Relaxed structures from a DFT study of interstitial C near the interface of SiO2 on 4H-SiC(11-20)

They can include metastable forms and reference structures, such as a clean host or a free molecule. Learned potentials proposed many of the starting structures, and made any amorphous part.

A periodic cell (C161H8O114Si212, charge +2), relaxed in HSE06:
495
Lattice="10.6618 10.0772 0 -10.6618 10.0772 0 0.455 0.5969 26.1351" pbc="T T T"
C -2.562 12.193 0.542
C 8.105 12.191 0.543
C -4.251 9.522 0.615
C 6.416 9.521 0.624
Si -7.863 10.231 0.633
Si 2.798 10.235 0.639
C -7.831 12.155 0.591
C 2.825 12.156 0.601
Si 4.571 5.193 0.739
C -6.112 7.077 0.668
C 4.551 7.08 0.672
C -0.612 7.222 0.749
Si -4.32 7.621 0.672
Si 6.344 7.623 0.679
Si -2.549 10.29 0.726
Si 8.117 10.287 0.73
Si 4.572 15.266 0.737
Si 1.027 2.636 0.778
C 0.936 4.531 0.793
C -4.326 4.595 0.838
Si -0.739 5.352 0.8
C -9.584 9.513 0.76
C 1.078 9.515 0.762
Si 1.023 12.714 0.78
Si -4.334 12.805 0.786
Si 6.332 12.802 0.785
C 0.934 14.609 0.795
C -4.328 14.674 0.84
Si -0.74 15.43 0.803
C -0.612 17.298 0.752
Si 1.175 7.671 0.901
Si 1.175 17.746 0.901
Si -1.639 2.727 2.147
Si -1.642 12.805 2.147
Si 0.127 0.17 2.232
C -3.391 7.108 2.231
C 7.273 7.107 2.236
Si -1.615 7.771 2.24
C -6.989 9.616 2.206
C 3.674 9.616 2.209
C -1.65 9.658 2.239
C 9.016 9.657 2.243
Si -5.215 10.224 2.166
Si 0.124 10.248 2.231
Si 5.449 10.225 2.17
Si -6.963 12.743 2.193
Si 3.699 12.744 2.195
Si -1.614 17.848 2.243
C 0.122 2.054 2.272
C 3.684 4.55 2.256
C -1.634 4.619 2.282
Si -3.411 5.224 2.321
Si 1.912 5.16 2.299
Si -6.943 7.712 2.256
Si 3.719 7.713 2.259
C -5.201 12.112 2.272
C 0.118 12.131 2.272
C 5.462 12.112 2.272
C 3.685 14.628 2.255
C -1.635 14.696 2.285
Si 1.913 15.238 2.299
Si -3.411 15.301 2.323
C 1.985 7.031 2.383
C 1.985 17.108 2.384
C -4.306 9.614 3.731
C 6.358 9.614 3.735
C 2.794 12.134 3.75
C -2.529 12.163 3.73
C 8.136 12.163 3.731
Si 1.014 2.677 3.801
C -4.312 4.57 3.824
C 1.017 4.558 3.828
Si -0.749 5.211 3.812
Si 4.579 5.197 3.789
C -6.048 7.098 3.783
C -0.744 7.113 3.79
C 4.615 7.096 3.784
Si -4.282 7.73 3.769
Si 1.037 7.718 3.828
Si 6.381 7.73 3.772
C -9.633 9.607 3.773
C 1.028 9.607 3.771
Si -7.861 10.242 3.754
Si 2.801 10.243 3.755
Si -2.536 10.271 3.763
Si 8.128 10.27 3.766
C -7.868 12.134 3.751
Si -4.311 12.757 3.79
Si 1.013 12.755 3.799
Si 6.353 12.757 3.789
C -4.313 14.646 3.826
C 1.018 14.636 3.829
Si -0.749 15.288 3.814
Si 4.58 15.275 3.788
C -0.744 17.189 3.793
Si 1.037 17.794 3.83
Si 0.135 0.165 5.312
C 0.131 2.055 5.336
Si -1.642 2.69 5.296
C -1.642 4.576 5.338
C 3.688 4.569 5.326
Si -3.417 5.205 5.338
Si 1.915 5.2 5.34
C -3.406 7.101 5.315
C 7.258 7.101 5.319
Si -6.961 7.721 5.31
Si -1.636 7.731 5.316
Si 3.702 7.72 5.309
C -6.972 9.61 5.301
C -1.647 9.622 5.304
C 3.691 9.609 5.3
C 9.016 9.621 5.309
Si -5.198 10.241 5.284
Si 0.134 10.242 5.308
Si 5.466 10.241 5.287
C -5.199 12.133 5.325
C 0.129 12.132 5.332
C 5.466 12.133 5.324
Si -6.976 12.757 5.299
Si -1.643 12.767 5.293
Si 3.688 12.758 5.295
C 3.689 14.647 5.325
C -1.642 14.654 5.34
Si -3.416 15.282 5.339
Si 1.917 15.277 5.342
Si -1.635 17.808 5.32
C 1.926 7.095 5.353
C 1.925 17.173 5.356
C -6.074 7.097 6.848
C 4.59 7.095 6.846
Si -4.301 7.723 6.84
Si 6.363 7.724 6.843
C -4.309 9.612 6.833
C 6.355 9.611 6.838
Si -7.863 10.24 6.839
Si -2.533 10.246 6.836
Si 2.801 10.242 6.835
Si 8.131 10.246 6.842
C -7.864 12.134 6.85
C -2.535 12.139 6.841
C 2.799 12.135 6.839
C 8.13 12.139 6.845
Si 1.02 2.682 6.866
C -4.307 4.571 6.871
C 1.024 4.57 6.876
Si -0.749 5.205 6.859
Si 4.582 5.201 6.852
C -0.744 7.102 6.855
Si 1.031 7.724 6.864
C -9.639 9.612 6.857
C 1.024 9.612 6.852
Si -4.311 12.76 6.854
Si 1.022 12.76 6.86
Si 6.353 12.759 6.856
C -4.307 14.648 6.872
C 1.026 14.648 6.877
Si -0.747 15.284 6.861
Si 4.582 15.279 6.854
C -0.743 17.179 6.86
Si 1.032 17.8 6.87
C 0.133 2.06 8.417
Si -1.643 2.684 8.385
C -1.639 4.572 8.393
C 3.691 4.567 8.395
Si -3.414 5.202 8.392
Si 1.917 5.202 8.397
C -3.408 7.097 8.38
C 1.925 7.098 8.399
C 7.256 7.098 8.386
Si -6.965 7.72 8.375
Si -1.635 7.723 8.378
Si 3.699 7.721 8.366
C -6.976 9.61 8.385
C -1.644 9.613 8.378
C 3.69 9.608 8.381
C 9.019 9.613 8.387
Si -5.2 10.239 8.368
Si 0.132 10.245 8.381
Si 5.465 10.241 8.375
C -5.202 12.134 8.401
C 0.129 12.138 8.407
C 5.465 12.133 8.4
Si -6.978 12.756 8.386
Si -1.644 12.763 8.376
Si 3.687 12.758 8.373
C 3.693 14.646 8.395
C -1.638 14.651 8.396
Si -3.41 15.282 8.388
Si 1.92 15.28 8.402
C 1.923 17.176 8.405
Si -1.632 17.803 8.386
Si 0.133 20.321 8.39
C -4.302 4.567 9.933
C 1.029 4.571 9.94
Si -0.746 5.201 9.913
Si 4.587 5.199 9.912
C -6.069 7.094 9.905
C -0.735 7.096 9.915
C 4.598 7.091 9.897
Si -4.294 7.717 9.904
Si 1.032 7.726 9.916
Si 6.372 7.724 9.909
C -9.645 9.616 9.938
C -4.312 9.61 9.911
C 1.018 9.616 9.926
C 6.352 9.61 9.924
Si -7.869 10.237 9.919
Si -2.535 10.24 9.904
Si 2.794 10.24 9.91
Si 8.131 10.242 9.917
C -7.867 12.13 9.94
C -2.539 12.136 9.922
C 2.792 12.129 9.906
C 8.133 12.135 9.934
Si -4.31 12.76 9.925
Si 1.02 12.763 9.941
Si 6.352 12.756 9.936
C -4.301 14.648 9.932
C 1.032 14.65 9.946
Si -0.739 15.282 9.916
Si 4.585 15.274 9.924
C -0.735 17.176 9.926
Si 1.037 17.802 9.931
Si 1.02 2.684 9.955
C -1.628 4.567 11.449
C -3.376 7.089 11.431
Si -6.956 7.708 11.428
Si -1.61 7.724 11.441
Si 3.701 7.716 11.399
C -1.648 9.613 11.441
Si -5.216 10.237 11.431
Si 3.675 12.747 11.43
Si -1.646 12.763 11.442
Si -3.396 15.28 11.443
C 0.143 2.075 11.535
Si -1.644 2.681 11.468
C 3.69 4.558 11.457
Si -3.405 5.19 11.454
Si 1.92 5.208 11.458
C 1.932 7.1 11.454
C 7.286 7.096 11.451
C -6.981 9.609 11.469
C 3.682 9.597 11.461
C 9.014 9.617 11.461
Si 5.449 10.245 11.451
Si 0.125 10.255 11.454
C -5.21 12.134 11.491
C 5.451 12.133 11.484
C 0.117 12.152 11.507
Si -6.984 12.756 11.463
C -1.625 14.649 11.456
C 3.696 14.629 11.463
Si 1.932 15.282 11.474
C 1.933 17.178 11.466
Si -1.601 17.809 11.456
Si 0.131 20.33 11.475
C -6.007 7.024 12.898
C 4.658 7.035 12.881
Si -4.268 7.702 12.936
Si 6.392 7.738 12.947
C 2.743 12.097 12.915
C 1.064 4.617 13.028
Si -0.73 5.222 12.955
Si 4.594 5.172 12.955
C -0.712 7.105 12.989
Si 1.052 7.75 12.98
C -4.335 9.604 12.953
C 0.998 9.617 12.994
C 6.311 9.618 12.997
Si -7.881 10.244 13.008
Si -2.555 10.205 12.968
Si 2.762 10.223 12.986
Si 8.093 10.223 12.987
C -2.565 12.108 12.99
C 8.092 12.115 13
C -7.845 12.152 13.039
Si -4.282 12.764 12.976
Si 1.028 12.795 13.048
Si 6.335 12.751 13.035
C -4.296 14.63 13.002
C 6.378 14.634 13.015
Si 4.598 15.219 13.001
Si -0.709 15.304 12.964
C -0.702 17.186 13.008
Si 1.086 17.822 13.014
C 1.013 19.706 13.015
Si 1.036 2.72 13.092
C 1.082 14.693 13.051
Si 3.797 7.671 14.315
Si -1.681 2.726 14.447
Si -6.797 7.656 14.396
Si 3.572 12.662 14.437
Si -1.655 12.8 14.422
C -1.629 4.605 14.472
Si -3.38 5.285 14.488
Si 1.912 5.354 14.541
C -3.396 7.147 14.49
C 7.252 7.12 14.516
C 2.044 7.215 14.519
Si -1.639 7.69 14.513
C -6.947 9.515 14.487
C -1.663 9.548 14.459
C 3.721 9.484 14.512
C 8.984 9.542 14.475
Si -5.204 10.093 14.504
Si 0.043 10.218 14.49
Si 10.699 10.213 14.512
C -1.638 14.677 14.478
Si -3.392 15.327 14.483
C 2.084 17.284 14.539
Si -1.63 17.764 14.526
C 0.066 2.036 14.604
C 3.692 4.625 14.594
Si 5.439 10.21 14.567
C -5.192 12.072 14.606
C 0.077 12.113 14.572
C 5.362 12.103 14.569
Si -7.045 12.804 14.576
C 3.726 14.562 14.589
Si 1.996 15.397 14.597
H -2.151 9.922 15.365
H 8.505 9.931 15.382
H 2.887 12.133 15.633
O 4.772 7.014 15.738
O -5.899 7.264 15.734
O -4.235 5.005 15.85
O 0.947 5.059 15.802
O -0.956 6.923 15.836
O -4.45 9.445 15.797
O 3.116 9.381 15.842
O 6.116 9.395 15.844
O -7.589 9.496 15.788
O 0.6 9.502 15.845
H -7.642 12.296 15.825
O -4.365 14.922 15.777
O 0.955 15.139 15.818
Si -0.663 5.312 15.909
C -4.835 12.246 15.898
O -2.181 12.402 15.943
O 5.479 12.755 15.859
Si -0.646 15.385 15.913
O -0.978 16.988 15.857
O 0.573 19.542 15.857
O 0.347 2.43 15.989
Si 4.741 5.275 15.975
Si -4.354 7.785 15.972
Si 6.37 7.805 15.987
Si 1.767 8.399 15.975
O 8.468 12.409 15.968
O 0.352 12.516 15.953
Si 4.99 14.343 15.993
Si 1.797 18.49 15.969
Si -0.966 2.804 16.95
Si -0.943 12.874 16.93
O -4.701 12.289 17.021
O -1.057 4.425 17.21
O -1.065 14.489 17.203
O 1.617 7.594 17.35
O -3.706 7.488 17.42
O 4.356 14.664 17.421
O 1.676 17.714 17.36
O 4.273 4.94 17.451
O 6.912 7.44 17.451
O -0.96 2.078 18.35
O -0.919 12.135 18.32
Si -3.5 8.115 18.921
Si 7.117 8.137 18.945
Si 4.485 4.414 18.985
Si 1.683 7.815 18.959
O -2.08 8.901 18.969
O 8.55 8.885 18.97
Si 4.528 14.388 19
Si 1.686 17.936 18.964
O -4.825 9.016 19.136
O 5.797 9.054 19.094
O 3.258 8.089 19.182
O -6.831 13.046 19.152
O -7.432 8.204 19.261
O 0.582 8.938 19.334
O 3.98 12.93 19.33
O -4.609 14.425 19.315
O 0.548 19.031 19.313
O 6.085 14.45 19.387
O 3.71 10.469 19.635
O -6.776 10.586 19.589
O 3.699 15.469 19.834
O 1.372 16.616 19.845
Si -1.362 2.139 19.915
O 1.376 6.506 19.863
Si 4.366 9.044 19.852
Si -6.256 9.107 19.875
Si -1.335 12.227 19.883
O 3.749 5.424 19.969
Si -0.864 9.241 20.007
O -2.885 12.617 20.019
Si -0.887 19.306 20.006
O -3.431 7.072 20.134
O 7.755 12.589 20.106
O 7.125 7.123 20.175
Si -7.351 11.928 20.194
O 1.707 1.977 20.259
Si 3.294 11.849 20.28
O 1.705 12.093 20.272
O -1.019 10.773 20.454
O 9.613 10.753 20.466
Si -3.786 13.819 20.584
O -0.491 3.204 20.746
O -0.493 13.314 20.716
Si 6.856 13.801 20.656
Si 2.429 5.746 20.845
Si 2.446 15.833 20.782
Si 0.994 2.975 21.32
Si 0.986 13.098 21.314
O -2.934 14.994 21.264
O 1.741 4.405 21.388
O -2.943 4.88 21.358
O -0.957 8.45 21.399
O 4.571 8.632 21.393
O -6.092 8.723 21.43
O 1.742 14.521 21.381
O -0.972 18.496 21.388
Si -3.488 6.374 21.593
Si -3.519 16.45 21.611
O -6.917 12.017 21.741
O -4.782 13.33 21.726
O 3.715 11.866 21.832
O 5.804 13.31 21.751
O 3.017 16.736 21.999
O -5.015 6.422 22.13
O 2.972 6.645 22.077
O 5.63 6.366 22.192
Si -6.263 7.42 22.38
Si 4.385 7.382 22.407
O -2.556 7.029 22.732
Si -5.638 12.346 22.654
Si 5.003 12.291 22.691
O -2.569 17.093 22.741
O 1.024 2.312 22.801
Si -1.687 8.383 22.833
O 1.006 12.426 22.79
Si -1.685 18.441 22.834
O -4.78 11.04 23.002
O 5.903 11.011 23.016
O -2.695 9.597 23.149
O 7.983 9.585 23.154
O -6.265 7.904 23.915
O 4.405 7.926 23.919
Si -3.49 10.76 23.941
O -0.538 8.302 23.973
Si 7.193 10.746 23.953
O -2.593 12.112 23.959
O 8.081 12.103 23.963
O -6.109 13.043 24.019
O -0.533 18.365 23.973
O -0.618 3.764 24.071
O 4.54 12.996 24.053
O -0.626 13.853 24.079
Si 0.862 3.134 24.183
Si 0.857 13.227 24.185
O 2.225 4.022 24.363
O 2.225 14.105 24.368
O -3.065 4.556 24.465
O -3.07 14.641 24.464
Si -2.012 3.302 24.776
Si -2.02 13.384 24.777
Si 3.645 3.677 25.133
Si 3.64 13.748 25.143
Si -6.704 8.35 25.392
Si 3.961 8.358 25.398
Si -0.36 8.984 25.42
O -4.188 10.477 25.401
O 6.482 10.472 25.41
Si -0.36 19.054 25.419
Si -2.89 5.787 25.533
O -3.212 7.406 25.486
O 7.45 7.41 25.491
O -6.792 9.985 25.5
O 3.873 9.993 25.506
O -1.513 10.114 25.546
O 9.147 10.107 25.548
Si -2.893 15.868 25.536
O 4.314 5.102 25.558
O 0.967 9.954 25.555
O 0.766 12.533 25.648
O 4.319 15.171 25.557
O 0.965 20.028 25.554
O 0.768 2.45 25.651
O -1.282 5.64 25.705
O 2.476 7.747 25.721
O -1.286 15.72 25.709
O 2.472 17.819 25.72
H -4.654 12.967 25.757
H 6.014 12.962 25.756
H 1.916 5.529 26.059
H 1.914 15.605 26.06

A periodic cell (C161H8O114Si212, charge +1, net moment 1 μB), relaxed in HSE06:
495
Lattice="10.6618 10.0772 0 -10.6618 10.0772 0 0.455 0.5969 26.1351" pbc="T T T"
C -2.562 12.193 0.542
C 8.104 12.191 0.543
C -4.251 9.522 0.616
C 6.415 9.521 0.624
Si -7.864 10.231 0.633
Si 2.798 10.234 0.639
C -7.832 12.154 0.591
C 2.824 12.156 0.601
Si 4.57 5.192 0.738
C -6.112 7.077 0.667
C 4.551 7.079 0.671
C -0.612 7.222 0.749
Si -4.32 7.622 0.672
Si 6.343 7.622 0.678
Si -2.549 10.289 0.727
Si 8.117 10.287 0.73
Si 4.572 15.266 0.738
Si 1.026 2.636 0.777
C 0.935 4.531 0.793
C -4.326 4.595 0.838
Si -0.739 5.353 0.801
C -9.585 9.513 0.759
C 1.077 9.515 0.762
Si 1.022 12.714 0.781
Si -4.334 12.805 0.785
Si 6.331 12.803 0.785
C 0.933 14.609 0.795
C -4.328 14.674 0.838
Si -0.741 15.429 0.804
C -0.612 17.298 0.751
Si 1.175 7.671 0.901
Si 1.175 17.746 0.9
Si -1.64 2.727 2.148
Si -1.643 12.805 2.148
Si 0.127 0.17 2.232
C -3.391 7.108 2.231
C 7.272 7.107 2.234
Si -1.615 7.771 2.241
C -6.989 9.616 2.204
C 3.674 9.616 2.208
C -1.65 9.658 2.24
C 9.016 9.657 2.242
Si -5.215 10.224 2.167
Si 0.124 10.247 2.232
Si 5.449 10.224 2.171
Si -6.964 12.743 2.193
Si 3.698 12.744 2.196
Si -1.614 17.848 2.243
C 0.122 2.054 2.271
C 3.684 4.55 2.254
C -1.634 4.619 2.282
Si -3.411 5.224 2.322
Si 1.912 5.16 2.299
Si -6.943 7.712 2.257
Si 3.719 7.713 2.259
C -5.201 12.112 2.271
C 0.118 12.131 2.272
C 5.461 12.112 2.271
C 3.685 14.628 2.255
C -1.635 14.696 2.284
Si 1.912 15.238 2.3
Si -3.412 15.301 2.324
C 1.985 7.03 2.382
C 1.984 17.108 2.383
C -4.306 9.614 3.731
C 6.358 9.614 3.734
C -7.868 12.134 3.749
C 2.794 12.134 3.749
C -2.529 12.163 3.73
C 8.135 12.163 3.73
Si 1.014 2.677 3.801
C -4.312 4.57 3.824
C 1.017 4.559 3.827
Si -0.75 5.211 3.814
Si 4.579 5.197 3.789
C -6.048 7.097 3.782
C -0.745 7.113 3.789
C 4.615 7.097 3.782
Si -4.282 7.73 3.77
Si 1.037 7.718 3.829
Si 6.381 7.73 3.772
C -9.633 9.607 3.772
C 1.028 9.607 3.771
Si -7.861 10.242 3.755
Si 2.801 10.243 3.756
Si -2.536 10.27 3.765
Si 8.128 10.27 3.767
Si -4.311 12.756 3.791
Si 1.013 12.755 3.8
Si 6.352 12.757 3.79
C -4.313 14.646 3.825
C 1.017 14.636 3.829
Si -0.749 15.288 3.815
Si 4.579 15.275 3.79
C -0.744 17.189 3.792
Si 1.038 17.794 3.83
Si 0.135 0.165 5.313
C 0.13 2.055 5.334
Si -1.643 2.69 5.297
C -1.642 4.577 5.337
C 3.688 4.569 5.324
Si -3.417 5.205 5.34
Si 1.915 5.2 5.342
C -3.406 7.101 5.314
C 7.257 7.101 5.316
Si -6.96 7.721 5.312
Si -1.636 7.731 5.318
Si 3.702 7.721 5.31
C -6.972 9.61 5.299
C -1.647 9.622 5.304
C 3.691 9.61 5.299
C 9.016 9.621 5.307
Si -5.198 10.241 5.287
Si 0.134 10.242 5.31
Si 5.466 10.241 5.289
C -5.199 12.133 5.324
C 0.128 12.132 5.332
C 5.465 12.133 5.323
Si -6.976 12.756 5.299
Si -1.644 12.767 5.296
Si 3.687 12.757 5.296
C 3.689 14.647 5.325
C -1.642 14.654 5.339
Si -3.417 15.282 5.341
Si 1.916 15.277 5.343
Si -1.635 17.808 5.321
C 1.926 7.095 5.352
C 1.925 17.173 5.354
C -6.074 7.097 6.846
C 4.59 7.096 6.843
Si -4.3 7.723 6.843
Si 6.363 7.724 6.844
C -4.309 9.612 6.833
C 6.355 9.611 6.837
Si -7.862 10.24 6.841
Si -2.534 10.246 6.839
Si 2.801 10.242 6.837
Si 8.131 10.246 6.843
C -7.864 12.134 6.845
C -2.535 12.14 6.841
C 2.798 12.135 6.838
C 8.129 12.139 6.843
Si 1.02 2.681 6.867
C -4.307 4.571 6.87
C 1.024 4.57 6.874
Si -0.749 5.205 6.861
Si 4.582 5.201 6.854
C -0.744 7.102 6.854
Si 1.031 7.724 6.867
C -9.639 9.612 6.855
C 1.024 9.612 6.851
Si -4.312 12.759 6.858
Si 1.02 12.76 6.863
Si 6.352 12.759 6.857
C -4.307 14.648 6.871
C 1.025 14.648 6.876
Si -0.748 15.283 6.863
Si 4.582 15.279 6.856
C -0.743 17.179 6.858
Si 1.033 17.8 6.871
C 0.132 2.06 8.414
Si -1.644 2.684 8.386
C -1.639 4.572 8.392
C 3.691 4.568 8.391
Si -3.414 5.202 8.394
Si 1.917 5.202 8.399
C -3.408 7.098 8.379
C 1.925 7.098 8.398
C 7.256 7.098 8.382
Si -6.964 7.72 8.377
Si -1.635 7.724 8.382
Si 3.699 7.721 8.368
C -6.975 9.61 8.383
C -1.645 9.614 8.379
C 3.689 9.608 8.38
C 9.019 9.613 8.384
Si -5.2 10.24 8.374
Si 0.131 10.245 8.385
Si 5.465 10.241 8.376
C -5.201 12.135 8.401
C 0.128 12.138 8.407
C 5.463 12.134 8.398
Si -6.978 12.756 8.385
Si -1.646 12.763 8.382
Si 3.685 12.758 8.375
C 3.693 14.646 8.393
C -1.637 14.651 8.395
Si -3.411 15.281 8.393
Si 1.919 15.28 8.404
C 1.924 17.176 8.403
Si -1.631 17.802 8.387
Si 0.133 20.321 8.392
C -4.302 4.567 9.932
C 1.03 4.571 9.938
Si -0.745 5.202 9.915
Si 4.588 5.198 9.914
C -6.068 7.094 9.903
C -0.735 7.097 9.914
C 4.598 7.091 9.894
Si -4.294 7.719 9.908
Si 1.033 7.726 9.92
Si 6.373 7.723 9.909
C -9.644 9.616 9.935
C -4.312 9.611 9.913
C 1.017 9.617 9.926
C 6.352 9.611 9.921
Si -7.866 10.237 9.922
Si -2.537 10.242 9.91
Si 2.793 10.24 9.913
Si 8.13 10.242 9.918
C -7.868 12.131 9.928
C -2.54 12.137 9.924
C 2.79 12.129 9.905
C 8.129 12.135 9.93
Si -4.314 12.758 9.938
Si 1.017 12.763 9.946
Si 6.351 12.757 9.937
C -4.3 14.648 9.932
C 1.033 14.65 9.945
Si -0.74 15.281 9.919
Si 4.586 15.274 9.925
C -0.733 17.176 9.922
Si 1.038 17.802 9.932
Si 1.02 2.683 9.955
C -1.628 4.568 11.447
C -3.376 7.088 11.431
C 7.288 7.097 11.443
Si -6.953 7.711 11.431
Si -1.612 7.727 11.444
Si 3.703 7.715 11.402
C -1.649 9.615 11.444
Si -5.212 10.242 11.446
Si 3.673 12.746 11.433
C 0.134 2.075 11.528
Si -1.646 2.682 11.465
C 3.693 4.558 11.452
Si -3.405 5.193 11.456
Si 1.925 5.206 11.46
C 1.933 7.1 11.453
C -6.979 9.608 11.466
C 3.682 9.597 11.458
C 9.015 9.617 11.457
Si 5.448 10.246 11.451
Si 0.123 10.255 11.459
C -5.21 12.138 11.493
C 5.45 12.133 11.482
C 0.114 12.153 11.508
Si -6.985 12.752 11.459
Si -1.656 12.761 11.455
C -1.624 14.65 11.455
C 3.698 14.629 11.462
Si -3.398 15.277 11.451
Si 1.934 15.282 11.475
C 1.935 17.178 11.463
Si -1.6 17.809 11.455
Si 0.133 20.331 11.476
C -6.005 7.024 12.896
C 4.661 7.038 12.874
Si -4.268 7.714 12.94
Si 6.394 7.74 12.94
C 2.743 12.093 12.916
C 1.065 4.616 13.025
Si -0.725 5.222 12.954
Si 4.6 5.172 12.956
C -0.71 7.105 12.988
Si 1.056 7.747 12.983
C -9.646 9.628 13.012
C -4.338 9.601 12.963
C 0.998 9.615 12.995
C 6.311 9.621 12.992
Si -7.875 10.249 13.011
Si -2.566 10.211 12.974
Si 2.763 10.216 12.99
Si 8.094 10.223 12.985
C -7.866 12.149 13.007
C -2.577 12.113 12.994
C 8.091 12.116 12.996
Si 6.334 12.75 13.036
Si -4.322 12.754 13.034
C -4.291 14.636 13.004
C 6.379 14.632 13.014
C 1.087 14.692 13.048
Si 4.6 15.222 13.001
Si -0.704 15.303 12.963
C -0.697 17.187 13.002
Si 1.09 17.824 13.013
Si 1.039 2.717 13.084
Si 1.025 12.793 13.052
Si 3.812 7.648 14.332
Si -1.679 2.726 14.442
Si -6.791 7.672 14.394
Si 3.573 12.659 14.436
Si -1.667 12.797 14.429
C -1.626 4.604 14.468
Si -3.377 5.287 14.487
Si 1.929 5.345 14.54
C -3.394 7.144 14.489
C 7.264 7.134 14.496
C 2.047 7.21 14.517
Si -1.64 7.692 14.512
C -6.934 9.519 14.487
C -1.663 9.548 14.46
C 3.724 9.471 14.51
C 8.989 9.547 14.47
Si -5.191 10.169 14.536
Si 0.041 10.218 14.493
Si 10.704 10.215 14.509
Si -7.018 12.779 14.542
C -1.626 14.679 14.472
Si -3.372 15.344 14.472
C 2.089 17.284 14.534
Si -1.626 17.77 14.52
C 0.066 2.036 14.6
C 3.698 4.618 14.572
Si 5.439 10.198 14.568
C -5.224 12.073 14.595
C 0.074 12.113 14.576
C 5.362 12.095 14.57
C 3.728 14.559 14.587
Si 2 15.4 14.594
H -2.158 9.923 15.362
H 8.507 9.931 15.377
H 2.885 12.132 15.633
O 4.777 6.986 15.721
O -5.894 7.257 15.729
H -7.722 12.3 15.747
O -4.228 4.991 15.848
O 0.953 5.054 15.798
O -0.951 6.922 15.833
O -4.44 9.442 15.797
O 3.118 9.375 15.842
O 6.114 9.374 15.839
O -7.588 9.489 15.791
O 0.604 9.498 15.844
O -4.285 15.011 15.812
O 0.961 15.142 15.816
Si -0.655 5.311 15.902
O 5.473 12.749 15.862
Si -0.642 15.388 15.908
O -0.974 16.992 15.851
O 0.572 19.539 15.854
O 0.34 2.428 15.988
Si 4.777 5.166 15.97
Si -4.355 7.8 15.964
Si 6.353 7.774 15.975
Si 1.77 8.392 15.969
O -2.178 12.41 15.952
O 8.462 12.413 15.964
O 0.356 12.517 15.956
C -5.09 12.568 15.967
Si 4.992 14.341 15.988
Si 1.802 18.491 15.962
Si -0.971 2.807 16.943
Si -0.945 12.881 16.928
O -4.785 12.15 17.019
O -1.056 4.428 17.206
O -1.055 14.498 17.204
O 1.618 7.591 17.349
O 6.911 7.439 17.447
O -3.708 7.484 17.416
O 4.361 14.662 17.42
O 1.673 17.713 17.357
O 4.28 4.966 17.464
O -0.97 2.082 18.346
O -0.909 12.149 18.325
Si -3.499 8.115 18.91
Si 7.117 8.13 18.934
Si 4.493 4.408 18.979
Si 1.687 7.806 18.954
O -2.076 8.897 18.968
O 8.551 8.88 18.969
Si 4.533 14.384 18.995
Si 1.689 17.934 18.956
O -4.823 9.011 19.141
O 5.801 9.052 19.102
O 3.26 8.082 19.187
O -6.847 13.054 19.166
O -7.43 8.196 19.261
O 0.588 8.929 19.339
O 3.995 12.923 19.328
O -4.605 14.418 19.325
O 0.551 19.029 19.315
O 6.088 14.451 19.39
O 3.708 10.464 19.637
O -6.783 10.581 19.591
O 3.699 15.458 19.835
O 1.374 16.614 19.842
Si -1.362 2.138 19.911
O 1.382 6.496 19.86
Si 4.368 9.039 19.851
Si -6.255 9.107 19.868
Si -1.331 12.226 19.882
O 3.764 5.42 19.976
Si -0.86 9.238 20.002
O -2.88 12.607 20.04
Si -0.886 19.304 20.001
O -3.425 7.072 20.128
O 7.755 12.587 20.116
O 7.129 7.118 20.169
Si -7.354 11.925 20.191
O 1.702 1.963 20.265
Si 3.299 11.847 20.277
O 1.712 12.099 20.271
O -1.007 10.771 20.45
O 9.613 10.752 20.461
Si -3.785 13.811 20.588
O -0.491 3.202 20.746
O -0.492 13.311 20.724
Si 6.858 13.803 20.659
Si 2.439 5.738 20.838
Si 2.447 15.832 20.779
Si 0.995 2.971 21.317
Si 0.989 13.099 21.314
O -2.934 14.989 21.271
O 1.746 4.399 21.385
O -2.941 4.882 21.359
O -0.954 8.453 21.398
O 4.568 8.633 21.397
O -6.095 8.725 21.429
O 1.741 14.524 21.387
O -0.969 18.5 21.388
Si -3.485 6.378 21.586
Si -3.518 16.448 21.605
O -6.919 12.01 21.742
O -4.779 13.329 21.737
O 3.72 11.867 21.83
O 5.809 13.316 21.759
O 3.02 16.733 21.997
O -5.012 6.426 22.128
O 2.972 6.639 22.077
O 5.633 6.368 22.192
Si -6.262 7.422 22.375
Si 4.384 7.379 22.404
O -2.556 7.031 22.73
Si -5.641 12.341 22.653
Si 5.004 12.294 22.691
O -2.569 17.093 22.737
O 1.021 2.312 22.802
Si -1.686 8.384 22.83
O 1.012 12.426 22.792
Si -1.685 18.44 22.83
O -4.783 11.036 23.005
O 5.904 11.014 23.017
O -2.694 9.598 23.151
O 7.984 9.586 23.155
O -6.267 7.903 23.912
O 4.402 7.921 23.919
Si -3.492 10.759 23.94
O -0.539 8.302 23.973
Si 7.194 10.746 23.952
O -2.594 12.111 23.96
O 8.083 12.102 23.963
O -6.114 13.034 24.021
O -0.536 18.364 23.973
O -0.618 3.767 24.073
O 4.538 12.995 24.055
O -0.626 13.851 24.079
Si 0.862 3.135 24.182
Si 0.858 13.227 24.184
O 2.223 4.024 24.364
O 2.225 14.108 24.37
O -3.065 4.556 24.466
O -3.07 14.64 24.464
Si -2.012 3.303 24.776
Si -2.02 13.383 24.776
Si 3.644 3.675 25.132
Si 3.639 13.748 25.144
Si -6.704 8.349 25.39
Si 3.96 8.357 25.397
Si -0.36 8.983 25.42
O -4.188 10.477 25.402
O 6.483 10.472 25.409
Si -0.362 19.053 25.419
Si -2.89 5.787 25.533
O -3.212 7.406 25.486
O 7.449 7.409 25.49
O -6.793 9.984 25.499
O 3.872 9.991 25.505
O -1.512 10.114 25.547
O 9.146 10.107 25.548
Si -2.893 15.868 25.535
O 0.768 2.45 25.65
O 4.315 5.1 25.556
O 0.967 9.954 25.555
O 0.767 12.532 25.648
O 4.319 15.171 25.557
O 0.964 20.028 25.553
O -1.283 5.641 25.705
O 2.475 7.746 25.721
O -1.286 15.72 25.708
O 2.472 17.819 25.719
H -4.653 12.969 25.755
H 6.013 12.963 25.756
H 1.915 5.528 26.058
H 1.913 15.605 26.06
